Relaxed structures from a DFT study of an O vacancy holding one H in amorphous In-Ga-Zn oxide (In:Ga:Zn = 5:1:6)

They can include metastable forms and reference structures, such as a clean host or a free molecule. Learned potentials proposed many of the starting structures, and made any amorphous part.

A periodic cell (Ga6HIn30O89Zn36, charge +1), relaxed in r2SCAN:
162
Lattice="12.7547 0 0 0 12.7547 0 0 0 12.7547" pbc="T T T"
Zn 12.444 8.424 0.031
In 7.497 11.227 0.05
O 2.087 1.115 0.213
In 8.849 2.246 0.262
Zn 4.632 10.123 0.35
O 7.625 0.498 0.362
O 10.695 1.161 0.376
O 0.918 4.308 0.453
Zn 10.309 5.96 0.47
Zn 9.723 9.145 0.471
In 11.806 3.319 0.74
O 6.904 3.112 0.779
O 3.22 11.387 1.073
O 6.862 7.208 1.382
Zn 3.054 4.63 1.46
In 6.45 5.057 1.454
O 9.909 7.604 1.639
O 3.526 8.566 1.574
O 6.165 9.965 1.631
O 8.952 10.628 1.635
O 0.198 12.209 1.616
O 0.297 7.742 1.726
O 4.715 1.144 1.786
Zn 0.503 5.747 1.753
H 9.671 11.169 1.992
In 6.773 1.149 2.108
In 1.337 1.313 2.149
O 11.453 5.107 2.115
O 8.952 1.882 2.432
O 12.276 2.272 2.466
In 10.789 0.78 2.639
O 4.751 4.836 2.609
In 5.307 8.25 2.554
O 2.426 2.99 2.697
O 8.124 5.019 2.732
O 2.126 5.798 2.799
Ga 2.977 11.169 2.858
Zn 7.472 10.367 3.037
In 8.373 7.049 3.057
In 2.009 7.92 3.067
In 11.474 7.883 3.119
In 4.391 2.689 3.367
O 1.671 9.987 3.423
In 12.722 11.259 3.458
O 7.078 12.224 3.464
O 11.126 9.879 3.557
O 1.96 12.641 3.613
O 6.42 2.498 3.694
In 8.308 3.292 3.886
Ga 11.243 4.86 3.967
O 6.292 6.974 4.002
O 4.357 10.793 3.972
Zn 1.722 4.197 4.075
O 10.242 6.535 4.247
O 8.138 8.929 4.236
O 3.742 7.854 4.32
O 0.339 7.688 4.539
Zn 5.405 12.33 4.54
In 4.522 5.852 4.594
O 10.192 3.579 4.661
Zn 8.218 0.134 4.82
O 0.107 4.778 4.841
O 4.231 1.157 4.884
O 3.537 4.086 4.976
Zn 9.717 9.897 4.974
Ga 2.569 0.434 5.269
O 8.338 1.843 5.628
Zn 12.706 9.279 5.613
In 3.517 9.661 5.587
O 12.689 11.309 5.624
In 6.706 7.919 5.828
O 9.261 11.608 5.841
Zn 11.077 12.332 5.753
O 1.748 1.855 6.04
Zn 0.453 6.333 5.987
Zn 10.082 7.083 6.143
O 5.526 9.528 6.223
Zn 10.1 2.443 6.271
O 10.835 8.92 6.269
O 6.33 12.53 6.288
O 3.005 11.758 6.408
Zn 3.421 2.824 6.453
O 5.106 6.475 6.638
O 1.684 9.304 6.582
O 8.229 6.855 6.799
O 11.233 1.064 6.924
O 6.536 3.869 6.852
In 6.667 1.815 6.966
O 11.547 6.256 7.057
Zn 0.316 1.813 7.314
Zn 8.172 4.838 7.255
Zn 1.249 11.253 7.316
Zn 7.871 11.735 7.333
Zn 4.584 12.437 7.335
O 1.744 6.55 7.521
O 9.731 3.82 7.562
Zn 3.582 7.189 7.676
O 4.649 1.582 7.794
Ga 11.258 4.723 7.936
O 3.443 3.924 8.034
O 0.032 3.632 8.133
Zn 5.784 9.809 8.135
Zn 10.897 8.989 8.154
O 0.556 0.087 8.316
In 5.442 4.975 8.264
Zn 1.145 8.35 8.257
O 7.668 10.119 8.29
Zn 1.771 4.8 8.471
O 4.032 8.911 8.54
O 7.479 0.631 8.576
Zn 11.341 12.631 8.617
Zn 8.027 7.189 8.853
O 4.904 11.432 8.97
O 7.598 5.293 9.131
O 1.387 10.262 9.119
O 10.771 10.79 9.11
Ga 3.963 2.455 9.292
O 4.242 6.324 9.43
O 9.63 8.113 9.379
O 12.332 8.253 9.367
O 10.956 5.025 9.796
Zn 1.54 0.217 9.956
Zn 8.752 1.007 9.98
O 10.623 1.052 9.993
O 2.366 1.967 9.985
O 5.066 3.791 10.014
In 3.29 10.379 9.97
Zn 12.424 3.678 10.107
Zn 4.937 8.002 10.095
O 6.806 8.059 10.089
In 8.835 9.981 10.059
In 6.19 12.493 10.2
O 1.472 4.616 10.41
Zn 10.989 7.064 10.393
In 12.417 10.156 10.429
In 9.026 4.562 10.603
O 8.145 11.878 10.771
O 5.057 1.345 10.96
O 8.108 2.673 10.959
O 2.787 12.016 11.138
O 12.731 12.212 11.201
In 4.018 5.39 11.276
Ga 11.564 0.843 11.542
O 4.1 9.097 11.468
O 12.558 2.444 11.559
In 6.045 3.083 11.676
O 9.059 6.355 11.703
In 1.94 2.903 11.827
Zn 0.859 5.833 11.767
In 7.274 7.358 12.019
O 8.164 9.355 12.049
O 11.086 9.527 11.955
O 6.018 5.507 12.114
O 11.923 6.637 12.078
O 1.165 9.57 12.091
O 5.533 11.581 12.071
O 2.6 6.461 12.349
O 3.77 3.729 12.562
O 10.037 3.991 12.615
Zn 2.635 8.335 12.569
In 4.104 0.369 12.677
In 1.358 11.604 12.737

A periodic cell (Ga6HIn30O89Zn36, charge +1), relaxed in HSE06:
162
Lattice="12.7547 0 0 0 12.7547 0 0 0 12.7547" pbc="T T T"
Zn 12.464 8.422 0.032
In 7.514 11.242 0.033
O 2.102 1.124 0.211
In 8.862 2.25 0.269
O 7.658 0.497 0.379
O 10.692 1.152 0.376
O 0.916 4.314 0.444
Zn 4.646 10.144 0.356
Zn 10.332 5.968 0.467
Zn 9.731 9.164 0.475
In 11.818 3.321 0.731
O 6.919 3.117 0.759
O 3.226 11.39 1.08
O 6.865 7.189 1.378
Zn 3.05 4.602 1.471
In 6.45 5.04 1.46
O 9.909 7.613 1.645
O 3.515 8.535 1.591
O 6.15 9.928 1.646
O 8.938 10.646 1.627
O 0.234 12.193 1.611
O 0.287 7.737 1.74
O 4.733 1.158 1.768
Zn 0.5 5.747 1.751
H 9.634 11.213 1.974
In 6.777 1.148 2.097
In 1.348 1.302 2.137
O 11.454 5.099 2.114
O 8.961 1.887 2.427
O 12.293 2.256 2.43
In 5.3 8.216 2.526
In 10.794 0.796 2.634
O 4.753 4.835 2.605
O 2.436 2.971 2.703
O 8.094 5.03 2.762
O 2.124 5.795 2.792
Ga 2.962 11.168 2.86
In 8.372 7.052 3.046
Zn 7.457 10.367 3.027
In 1.997 7.914 3.076
In 11.47 7.883 3.124
In 4.4 2.687 3.363
O 1.655 9.984 3.399
In 12.713 11.249 3.435
O 7.063 12.229 3.459
O 11.13 9.869 3.561
O 1.966 12.649 3.607
O 6.427 2.509 3.655
In 8.311 3.286 3.869
Ga 11.239 4.86 3.963
O 6.261 6.984 3.99
O 4.327 10.806 3.991
Zn 1.726 4.195 4.069
O 10.242 6.536 4.239
O 8.129 8.915 4.225
O 3.71 7.843 4.338
O 0.33 7.695 4.54
Zn 5.398 12.335 4.542
O 10.191 3.567 4.633
In 4.505 5.859 4.587
Zn 8.197 0.133 4.825
O 0.106 4.786 4.827
O 4.233 1.167 4.877
O 3.546 4.092 4.965
Zn 9.711 9.888 4.975
Ga 2.575 0.439 5.258
O 8.315 1.85 5.622
Zn 12.697 9.295 5.601
In 3.508 9.659 5.58
O 12.679 11.319 5.591
Zn 11.07 12.356 5.696
In 6.688 7.893 5.817
O 9.253 11.608 5.829
O 1.758 1.852 6.039
Zn 0.439 6.336 5.99
Zn 10.076 7.085 6.139
O 5.502 9.483 6.233
Zn 10.085 2.443 6.257
O 10.828 8.92 6.278
O 6.326 12.533 6.297
Zn 3.424 2.832 6.446
O 3.007 11.772 6.404
O 5.106 6.448 6.632
O 1.682 9.326 6.578
O 8.213 6.865 6.801
O 11.225 1.058 6.906
O 6.538 3.849 6.898
In 6.677 1.806 6.991
O 11.536 6.25 7.057
Zn 0.308 1.806 7.292
Zn 8.165 4.841 7.276
Zn 1.254 11.264 7.31
Zn 7.873 11.729 7.334
Zn 4.576 12.45 7.346
O 9.734 3.83 7.533
O 1.747 6.56 7.531
Zn 3.598 7.17 7.69
O 4.655 1.59 7.801
Ga 11.253 4.719 7.934
O 3.441 3.926 8.037
O 0.018 3.627 8.124
Zn 5.763 9.816 8.13
Zn 10.886 9.01 8.165
O 0.556 0.09 8.317
In 5.444 4.963 8.275
Zn 1.16 8.366 8.262
O 7.647 10.13 8.317
Zn 1.763 4.802 8.473
O 7.475 0.629 8.587
O 4.022 8.899 8.568
Zn 11.345 12.639 8.618
Zn 8.025 7.193 8.87
O 4.892 11.435 8.98
O 7.614 5.294 9.148
O 1.391 10.274 9.132
O 10.766 10.795 9.132
Ga 3.957 2.47 9.283
O 4.272 6.306 9.444
O 9.625 8.125 9.395
O 12.333 8.277 9.361
O 10.942 5.016 9.79
Zn 1.538 0.218 9.964
Zn 8.75 1.008 9.993
O 10.622 1.035 10.008
O 2.39 1.956 10.005
O 5.072 3.779 10.021
In 3.286 10.378 9.981
Zn 12.412 3.662 10.1
Zn 4.934 8.002 10.11
O 6.801 8.036 10.124
In 8.828 9.986 10.061
In 6.18 12.485 10.202
O 1.44 4.589 10.399
Zn 11.011 7.068 10.376
In 12.416 10.161 10.437
In 9.031 4.57 10.618
O 8.129 11.877 10.767
O 5.089 1.337 10.986
O 8.127 2.685 10.967
O 2.796 12.012 11.146
O 12.739 12.209 11.211
In 4.051 5.387 11.292
O 4.112 9.121 11.476
Ga 11.569 0.835 11.552
O 12.559 2.435 11.564
In 6.071 3.073 11.662
Zn 0.876 5.829 11.749
O 9.055 6.339 11.724
In 1.936 2.907 11.823
In 7.292 7.353 12.033
O 8.171 9.367 12.047
O 11.112 9.542 11.98
O 6.025 5.502 12.13
O 11.938 6.643 12.065
O 1.176 9.574 12.093
O 5.553 11.599 12.091
O 2.611 6.482 12.279
O 3.749 3.74 12.554
O 10.052 3.981 12.62
Zn 2.657 8.343 12.571
In 4.107 0.376 12.678
In 1.374 11.596 12.732

A periodic cell (Ga6HIn30O89Zn36, charge +1), relaxed in r2SCAN:
162
Lattice="12.7547 0 0 0 12.7547 0 0 0 12.7547" pbc="T T T"
Zn 12.432 8.417 0.023
In 7.625 11.276 0.101
O 2.097 1.104 0.215
O 7.562 0.573 0.298
O 10.655 1.122 0.32
In 8.843 2.267 0.258
Zn 4.704 10.135 0.339
O 0.924 4.299 0.459
Zn 10.301 5.98 0.46
Zn 9.728 9.276 0.511
In 11.805 3.32 0.744
O 6.911 3.151 0.777
O 3.235 11.371 1.068
O 6.861 7.225 1.395
Zn 3.052 4.612 1.476
In 6.437 5.082 1.455
O 9.908 7.633 1.626
O 3.514 8.561 1.615
O 9.091 10.753 1.648
O 0.176 12.209 1.597
Zn 0.521 5.746 1.738
O 0.291 7.741 1.726
O 6.161 9.973 1.669
O 4.717 1.159 1.772
In 6.772 1.138 2.105
In 1.327 1.317 2.142
O 11.467 5.126 2.129
O 8.959 1.832 2.423
O 12.229 2.206 2.429
In 10.752 0.644 2.505
O 4.743 4.826 2.617
In 5.311 8.298 2.593
O 2.419 2.982 2.714
O 8.118 5.02 2.734
H 10.342 10.264 2.721
O 2.124 5.797 2.816
Ga 2.967 11.128 2.846
Zn 7.632 10.401 2.921
In 8.362 7.054 3.043
In 11.461 7.814 3.097
In 2.003 7.921 3.079
In 4.398 2.679 3.37
O 10.975 9.908 3.419
O 1.603 9.987 3.369
In 12.744 11.33 3.481
O 7.063 12.216 3.453
O 1.957 12.627 3.609
O 6.431 2.496 3.684
In 8.323 3.275 3.864
Ga 11.244 4.844 3.971
O 6.268 6.979 4.004
O 4.322 10.753 3.989
Zn 1.727 4.19 4.093
O 10.231 6.521 4.248
O 8.137 8.921 4.23
O 3.706 7.849 4.371
O 0.288 7.722 4.536
Zn 5.407 12.278 4.531
In 4.506 5.85 4.595
O 10.186 3.582 4.671
Zn 8.169 0.13 4.828
O 0.111 4.79 4.845
O 4.252 1.125 4.862
O 3.541 4.073 4.986
Zn 9.592 9.87 5.127
Ga 2.594 0.425 5.263
O 8.335 1.841 5.629
In 3.548 9.647 5.645
O 12.635 11.258 5.613
Zn 11.06 12.415 5.57
Zn 12.729 9.27 5.665
In 6.697 7.898 5.833
O 9.258 11.633 5.848
O 1.761 1.845 6.026
Zn 0.446 6.335 5.995
Zn 10.072 7.05 6.142
O 10.834 8.9 6.24
Zn 10.095 2.436 6.275
O 5.557 9.529 6.253
O 6.336 12.522 6.288
O 3.016 11.754 6.421
Zn 3.421 2.82 6.471
O 5.106 6.465 6.644
O 1.695 9.306 6.603
O 8.228 6.847 6.798
O 11.255 1.047 6.864
O 6.53 3.864 6.862
In 6.664 1.813 6.966
O 11.544 6.254 7.061
Zn 0.322 1.81 7.296
Zn 8.168 4.826 7.257
Zn 1.261 11.253 7.328
Zn 7.881 11.758 7.36
Zn 4.604 12.423 7.356
O 1.746 6.544 7.518
O 9.732 3.815 7.564
Zn 3.587 7.178 7.684
O 4.643 1.576 7.789
Ga 11.259 4.718 7.943
O 0.033 3.624 8.129
O 3.449 3.917 8.051
Zn 10.911 8.975 8.142
Zn 5.83 9.788 8.173
O 0.568 0.082 8.3
In 5.443 4.969 8.28
Zn 1.17 8.341 8.282
O 7.71 10.131 8.303
Zn 1.777 4.79 8.478
O 4.044 8.908 8.538
Zn 11.34 12.614 8.548
O 7.484 0.64 8.583
Zn 8.024 7.193 8.857
O 4.947 11.424 8.99
O 7.593 5.298 9.125
O 1.41 10.259 9.131
O 10.8 10.781 9.083
Ga 3.981 2.436 9.311
O 4.231 6.317 9.438
O 9.638 8.106 9.359
O 12.341 8.249 9.359
O 10.957 5.021 9.799
Zn 1.545 0.211 9.949
O 10.656 1.06 9.934
Zn 8.782 1.024 9.97
O 2.369 1.959 9.986
O 5.069 3.79 10.033
In 3.318 10.382 9.973
Zn 12.419 3.668 10.108
Zn 4.928 7.989 10.112
O 6.796 8.066 10.078
In 8.881 9.985 10.075
In 6.238 12.477 10.237
O 1.463 4.604 10.413
Zn 10.979 7.082 10.41
In 12.43 10.155 10.423
In 9.021 4.574 10.595
O 8.215 11.9 10.781
O 5.061 1.334 10.941
O 8.12 2.686 10.947
O 2.805 12.016 11.138
O 12.743 12.209 11.192
In 4.023 5.396 11.297
Ga 11.563 0.836 11.503
O 4.113 9.104 11.484
O 12.553 2.439 11.567
In 6.051 3.061 11.683
O 9.055 6.361 11.692
In 1.941 2.894 11.827
Zn 0.864 5.832 11.76
O 11.062 9.468 11.893
In 7.283 7.393 12.028
O 8.17 9.369 12.037
O 6.01 5.552 12.12
O 11.926 6.624 12.081
O 1.157 9.57 12.108
O 5.607 11.59 12.103
O 2.591 6.482 12.339
O 3.764 3.731 12.571
O 10.041 4.003 12.631
Zn 2.648 8.356 12.599
In 4.125 0.354 12.675
In 1.37 11.607 12.734

A periodic cell (Ga6HIn30O89Zn36, charge +1), relaxed in HSE06:
162
Lattice="12.7547 0 0 0 12.7547 0 0 0 12.7547" pbc="T T T"
Zn 12.454 8.416 0.023
In 7.665 11.302 0.077
O 2.118 1.116 0.21
O 7.599 0.587 0.307
O 10.655 1.115 0.328
In 8.863 2.28 0.267
Zn 4.73 10.165 0.34
O 0.928 4.311 0.452
Zn 10.326 5.985 0.453
Zn 9.724 9.27 0.503
In 11.824 3.327 0.738
O 6.929 3.165 0.752
O 3.246 11.371 1.075
O 6.873 7.207 1.389
Zn 3.045 4.587 1.487
In 6.434 5.07 1.458
O 9.908 7.631 1.633
O 3.493 8.515 1.642
O 9.061 10.741 1.633
O 0.22 12.2 1.583
Zn 0.516 5.748 1.743
O 0.277 7.737 1.741
O 6.129 9.931 1.694
O 4.739 1.178 1.751
In 6.78 1.139 2.092
In 1.343 1.305 2.126
O 11.468 5.115 2.129
O 8.967 1.846 2.419
O 12.255 2.201 2.396
In 10.76 0.676 2.514
O 4.743 4.827 2.612
In 5.301 8.248 2.553
O 2.429 2.962 2.717
H 10.331 10.264 2.713
O 8.084 5.032 2.767
O 2.119 5.793 2.817
Ga 2.948 11.123 2.847
Zn 7.604 10.396 2.903
In 8.36 7.056 3.033
In 11.453 7.823 3.099
In 1.984 7.915 3.094
O 1.581 9.986 3.346
In 4.407 2.678 3.363
O 10.966 9.913 3.402
O 7.048 12.223 3.442
In 12.735 11.336 3.452
O 6.437 2.507 3.645
O 1.955 12.632 3.604
In 8.322 3.272 3.85
Ga 11.241 4.848 3.969
O 6.226 6.986 3.992
O 4.285 10.77 4.011
Zn 1.728 4.182 4.088
O 10.232 6.525 4.239
O 8.126 8.902 4.22
O 3.653 7.832 4.409
O 0.269 7.732 4.538
Zn 5.398 12.284 4.525
O 10.184 3.574 4.642
In 4.479 5.855 4.589
Zn 8.147 0.129 4.829
O 4.25 1.134 4.849
O 0.109 4.798 4.834
O 3.548 4.074 4.976
Zn 9.579 9.861 5.12
Ga 2.598 0.428 5.251
O 8.314 1.846 5.622
In 3.534 9.644 5.637
O 12.623 11.27 5.57
Zn 11.047 12.412 5.572
Zn 12.722 9.291 5.652
In 6.672 7.87 5.82
O 9.242 11.628 5.835
O 1.772 1.841 6.028
Zn 0.433 6.34 5.998
Zn 10.067 7.057 6.136
O 10.822 8.908 6.247
Zn 10.082 2.437 6.259
O 5.528 9.482 6.264
O 6.332 12.527 6.291
O 3.018 11.768 6.42
Zn 3.425 2.827 6.468
O 5.108 6.436 6.639
O 1.687 9.332 6.606
O 8.211 6.859 6.794
O 11.243 1.046 6.861
O 6.533 3.844 6.905
In 6.674 1.804 6.989
O 11.533 6.252 7.062
Zn 0.315 1.804 7.277
Zn 8.163 4.831 7.271
Zn 1.276 11.261 7.335
Zn 7.876 11.753 7.361
Zn 4.598 12.435 7.364
O 9.737 3.828 7.533
O 1.748 6.554 7.528
Zn 3.604 7.155 7.697
O 4.653 1.583 7.796
Ga 11.256 4.716 7.94
O 0.021 3.62 8.121
O 3.451 3.916 8.057
Zn 10.902 8.994 8.152
Zn 5.806 9.791 8.17
O 0.569 0.084 8.303
In 5.449 4.957 8.292
Zn 1.185 8.356 8.29
O 7.687 10.14 8.325
Zn 1.772 4.791 8.483
O 7.483 0.638 8.593
O 4.028 8.895 8.57
Zn 11.35 12.627 8.569
Zn 8.021 7.198 8.866
O 4.935 11.424 9
O 7.607 5.298 9.137
O 10.795 10.787 9.105
O 1.415 10.27 9.151
Ga 3.981 2.448 9.305
O 9.633 8.117 9.371
O 12.343 8.272 9.354
O 4.259 6.297 9.45
O 10.944 5.012 9.792
Zn 1.547 0.213 9.961
Zn 8.781 1.027 9.983
O 10.657 1.047 9.962
O 2.395 1.95 10.005
O 5.082 3.777 10.041
In 3.315 10.378 9.988
Zn 12.407 3.652 10.102
Zn 4.922 7.985 10.127
O 6.789 8.043 10.102
In 8.871 9.988 10.07
In 6.231 12.466 10.237
O 1.432 4.578 10.403
Zn 11.002 7.086 10.392
In 12.428 10.159 10.433
In 9.026 4.583 10.604
O 8.204 11.9 10.772
O 5.09 1.326 10.959
O 8.141 2.701 10.953
O 2.82 12.012 11.146
O 0 12.207 11.201
In 4.057 5.392 11.312
Ga 11.573 0.83 11.524
O 4.13 9.129 11.496
O 12.559 2.432 11.576
In 6.081 3.042 11.667
Zn 0.883 5.83 11.745
O 9.05 6.347 11.709
In 1.941 2.9 11.822
O 11.088 9.485 11.919
In 7.298 7.388 12.032
O 8.17 9.378 12.023
O 6.014 5.562 12.136
O 11.941 6.631 12.067
O 1.171 9.572 12.108
O 5.64 11.617 12.126
O 2.606 6.505 12.266
O 3.747 3.742 12.562
O 10.064 3.996 12.633
Zn 2.673 8.363 12.606
In 4.131 0.363 12.676
In 1.393 11.596 12.727

A periodic cell (Ga6HIn30O89Zn36, charge +1), relaxed in r2SCAN:
162
Lattice="12.7547 0 0 0 12.7547 0 0 0 12.7547" pbc="T T T"
In 1.286 11.638 0.025
O 7.295 0.771 0.074
Zn 4.818 10.176 0.052
In 8.8 2.312 0.171
Zn 12.496 8.452 0.162
O 1.961 1.041 0.261
O 0.923 4.276 0.517
Zn 10.316 6.073 0.579
Zn 9.813 9.487 0.644
O 6.946 3.336 0.713
In 11.784 3.371 0.761
O 3.233 11.337 0.985
O 6.256 10.252 1.302
Zn 3.048 4.65 1.478
In 6.43 5.236 1.482
O 7.032 7.381 1.521
O 9.189 11.258 1.472
O 4.684 1.318 1.557
O 12.568 11.913 1.621
In 10.608 0.142 1.712
O 9.954 7.789 1.727
Zn 0.494 5.777 1.768
O 0.342 7.764 1.867
O 3.672 8.668 1.853
In 6.709 1.226 1.998
O 11.967 1.816 2.098
O 11.478 5.048 2.135
In 1.228 1.35 2.191
O 8.983 1.628 2.268
Ga 3.267 10.438 2.541
O 4.74 4.845 2.625
In 5.7 8.678 2.668
Zn 7.738 10.718 2.663
O 2.356 2.975 2.752
O 8.121 5.031 2.759
O 2.099 5.736 2.85
In 8.463 7.027 3.18
In 11.48 7.97 3.229
In 4.386 2.701 3.323
In 1.994 7.77 3.315
O 6.992 12.361 3.339
O 1.832 9.901 3.547
O 6.451 2.545 3.604
H 7.347 9.505 3.587
O 11.122 9.996 3.629
In 0.161 11.138 3.552
In 8.425 3.188 3.719
O 1.586 12.712 3.655
O 4.554 10.479 3.849
Ga 11.307 4.836 4.021
O 6.209 7.102 4.054
Zn 1.782 4.193 4.183
O 10.385 6.453 4.255
Zn 5.341 12.194 4.407
O 4.18 1 4.624
O 10.277 3.466 4.558
In 4.566 5.862 4.632
O 0.291 7.71 4.669
Zn 8.081 0.166 4.772
O 3.449 7.65 4.787
O 0.152 4.751 4.931
O 8.588 8.302 4.878
O 3.623 4.039 4.999
Zn 9.695 9.864 5.048
Ga 2.502 0.445 5.157
O 8.336 1.866 5.553
In 3.532 9.612 5.632
O 12.696 11.287 5.681
O 9.223 11.646 5.722
Zn 12.715 9.255 5.814
In 6.76 7.821 5.973
Zn 11.057 12.148 5.957
O 1.802 1.867 6.065
Zn 0.401 6.324 6.098
Zn 9.961 7.165 6.112
Zn 10.106 2.424 6.225
O 5.557 9.476 6.235
O 6.305 12.552 6.167
O 3.018 11.74 6.262
O 10.88 8.988 6.391
Zn 3.397 2.879 6.536
O 5.158 6.418 6.734
O 1.698 9.348 6.702
O 11.281 1.047 6.824
In 6.644 1.848 6.876
O 6.535 3.874 6.954
O 8.222 6.75 7.044
O 11.45 6.302 7.081
Zn 7.825 11.753 7.245
Zn 4.541 12.481 7.22
Zn 0.317 1.855 7.295
Zn 1.316 11.265 7.336
Zn 8.179 4.794 7.396
O 9.753 3.774 7.544
O 1.728 6.558 7.604
O 4.619 1.612 7.749
Zn 3.591 7.165 7.659
Ga 11.22 4.754 7.959
O 3.445 3.943 8.133
Zn 5.784 9.823 8.12
O 0.017 3.67 8.155
O 0.612 0.101 8.281
Zn 10.954 8.869 8.251
O 7.668 10.187 8.273
In 5.46 4.98 8.377
Zn 1.193 8.351 8.365
O 7.499 0.681 8.454
Zn 1.773 4.823 8.561
O 4.053 8.893 8.565
Zn 11.408 12.578 8.551
O 4.855 11.466 8.853
Zn 8.035 7.193 8.987
O 10.826 10.782 9.13
O 1.395 10.274 9.192
Ga 3.981 2.456 9.346
O 7.563 5.303 9.277
O 4.219 6.334 9.504
O 9.653 8.131 9.499
O 12.381 8.216 9.495
O 10.693 1.191 9.702
O 10.913 5.067 9.829
Zn 1.564 0.222 9.938
Zn 8.809 1.108 9.854
O 2.342 1.992 10.022
In 8.855 10.036 10.026
In 3.322 10.384 9.968
In 6.211 12.547 9.998
Zn 12.386 3.738 10.13
O 5.075 3.822 10.138
Zn 5.009 7.979 10.092
O 6.866 8.209 10.177
O 1.418 4.641 10.483
Zn 10.995 7.074 10.528
In 12.438 10.146 10.493
O 8.194 11.996 10.626
In 8.995 4.634 10.698
O 4.972 1.333 10.783
O 8.11 2.707 10.877
O 2.764 12.012 11.142
O 12.74 12.247 11.164
Ga 11.556 0.899 11.273
In 4.075 5.444 11.387
O 4.071 9.045 11.464
O 12.492 2.48 11.588
In 6.034 2.886 11.709
Zn 0.905 5.873 11.845
O 9.073 6.416 11.826
O 5.553 11.657 11.809
In 1.907 2.903 11.863
In 7.364 7.572 12.142
O 8.314 9.532 12.085
O 11.191 9.575 12.076
O 11.96 6.651 12.207
O 1.234 9.577 12.239
O 5.938 5.913 12.259
O 2.622 6.481 12.524
In 4.059 0.335 12.578
O 10.302 0.858 12.568
O 3.739 3.734 12.589
O 10.024 4.013 12.644
In 7.576 11.47 12.631
Zn 2.721 8.364 12.751

A periodic cell (Ga6HIn30O89Zn36, charge +1), relaxed in HSE06:
162
Lattice="12.7547 0 0 0 12.7547 0 0 0 12.7547" pbc="T T T"
In 1.291 11.639 0.031
O 7.321 0.776 0.081
Zn 4.801 10.216 0.063
In 8.813 2.321 0.182
Zn 12.511 8.453 0.159
O 1.959 1.043 0.266
O 0.912 4.282 0.511
Zn 10.339 6.088 0.564
Zn 9.822 9.502 0.637
O 6.959 3.357 0.672
In 11.79 3.376 0.759
O 3.229 11.352 1.004
O 6.264 10.24 1.291
O 4.699 1.334 1.529
Zn 3.048 4.641 1.482
In 6.431 5.229 1.486
O 7.054 7.375 1.528
O 9.188 11.269 1.473
O 12.554 11.904 1.62
In 10.611 0.144 1.688
O 9.965 7.793 1.729
Zn 0.495 5.774 1.772
O 0.335 7.756 1.875
O 3.696 8.671 1.853
In 6.71 1.225 1.984
O 11.977 1.809 2.065
O 11.48 5.04 2.134
In 1.231 1.357 2.187
O 8.993 1.634 2.259
Ga 3.273 10.422 2.541
O 4.743 4.839 2.62
In 5.717 8.665 2.647
O 2.363 2.969 2.749
Zn 7.714 10.734 2.652
O 8.099 5.033 2.78
O 2.105 5.746 2.846
In 8.478 7.022 3.165
In 11.481 7.967 3.228
In 4.394 2.704 3.312
In 1.975 7.771 3.324
O 6.979 12.377 3.335
O 1.813 9.897 3.506
In 0.161 11.14 3.54
O 6.456 2.558 3.556
H 7.322 9.498 3.584
O 11.139 9.979 3.643
In 8.424 3.183 3.705
O 1.548 12.738 3.664
O 4.533 10.482 3.866
Ga 11.303 4.832 4.015
O 6.171 7.101 4.045
Zn 1.79 4.194 4.174
O 10.391 6.453 4.245
Zn 5.331 12.2 4.403
O 10.269 3.461 4.535
O 4.169 1.006 4.593
In 4.543 5.87 4.623
O 0.285 7.711 4.669
Zn 8.056 0.164 4.786
O 3.423 7.648 4.789
O 0.152 4.754 4.911
O 8.569 8.284 4.856
O 3.631 4.043 4.991
Ga 2.502 0.454 5.145
Zn 9.692 9.843 5.051
O 8.312 1.874 5.549
In 3.532 9.603 5.63
O 12.682 11.29 5.66
O 9.211 11.635 5.713
Zn 12.702 9.267 5.795
Zn 11.045 12.158 5.937
In 6.747 7.792 5.951
O 1.818 1.866 6.071
Zn 0.393 6.32 6.098
Zn 9.956 7.159 6.111
Zn 10.093 2.426 6.21
O 3.024 11.75 6.248
O 6.303 12.556 6.172
O 5.538 9.428 6.255
O 10.872 8.979 6.399
Zn 3.408 2.889 6.539
O 5.155 6.391 6.729
O 1.696 9.363 6.692
O 11.273 1.044 6.816
In 6.659 1.837 6.913
O 6.538 3.851 7.001
O 8.205 6.76 7.045
O 11.446 6.289 7.076
Zn 7.824 11.742 7.25
Zn 4.536 12.488 7.229
Zn 0.314 1.849 7.278
Zn 1.32 11.272 7.323
Zn 8.175 4.799 7.413
O 9.755 3.785 7.519
O 1.734 6.561 7.613
Zn 3.609 7.144 7.681
O 4.628 1.615 7.757
Ga 11.218 4.747 7.955
O 0.008 3.665 8.148
O 3.453 3.937 8.149
Zn 5.764 9.814 8.126
O 0.619 0.103 8.281
Zn 10.94 8.903 8.262
O 7.644 10.202 8.309
In 5.465 4.969 8.391
Zn 1.205 8.363 8.361
O 7.495 0.666 8.471
Zn 1.773 4.82 8.566
O 4.04 8.878 8.598
Zn 11.422 12.588 8.561
O 4.841 11.461 8.862
Zn 8.034 7.194 8.998
O 10.821 10.791 9.147
O 1.398 10.285 9.202
O 7.576 5.3 9.292
Ga 3.993 2.455 9.356
O 4.249 6.313 9.525
O 9.648 8.143 9.509
O 12.383 8.242 9.483
O 10.695 1.18 9.716
O 10.902 5.063 9.821
Zn 1.566 0.224 9.948
Zn 8.811 1.089 9.875
O 2.369 1.981 10.049
In 8.846 10.034 10.037
In 3.313 10.382 9.977
In 6.206 12.521 10
Zn 12.374 3.727 10.122
Zn 5 7.976 10.123
O 5.093 3.811 10.153
O 6.861 8.191 10.201
O 1.389 4.621 10.475
Zn 11.021 7.077 10.499
In 12.439 10.154 10.496
O 8.179 11.985 10.635
In 9.004 4.638 10.707
O 4.996 1.325 10.779
O 8.139 2.709 10.88
O 2.771 12.008 11.154
O 12.747 12.247 11.174
Ga 11.563 0.898 11.281
In 4.104 5.434 11.407
O 4.075 9.074 11.47
O 12.494 2.476 11.589
In 6.086 2.852 11.677
Zn 0.92 5.869 11.833
O 9.061 6.399 11.84
O 5.561 11.686 11.83
In 1.896 2.91 11.861
O 8.316 9.538 12.085
O 11.211 9.588 12.082
O 11.973 6.661 12.189
In 7.377 7.571 12.152
O 5.923 5.952 12.296
O 1.243 9.588 12.25
O 2.631 6.493 12.484
In 4.05 0.349 12.573
O 10.298 0.859 12.56
O 3.704 3.745 12.582
O 10.039 4.002 12.64
In 7.579 11.472 12.632
Zn 2.738 8.367 12.748
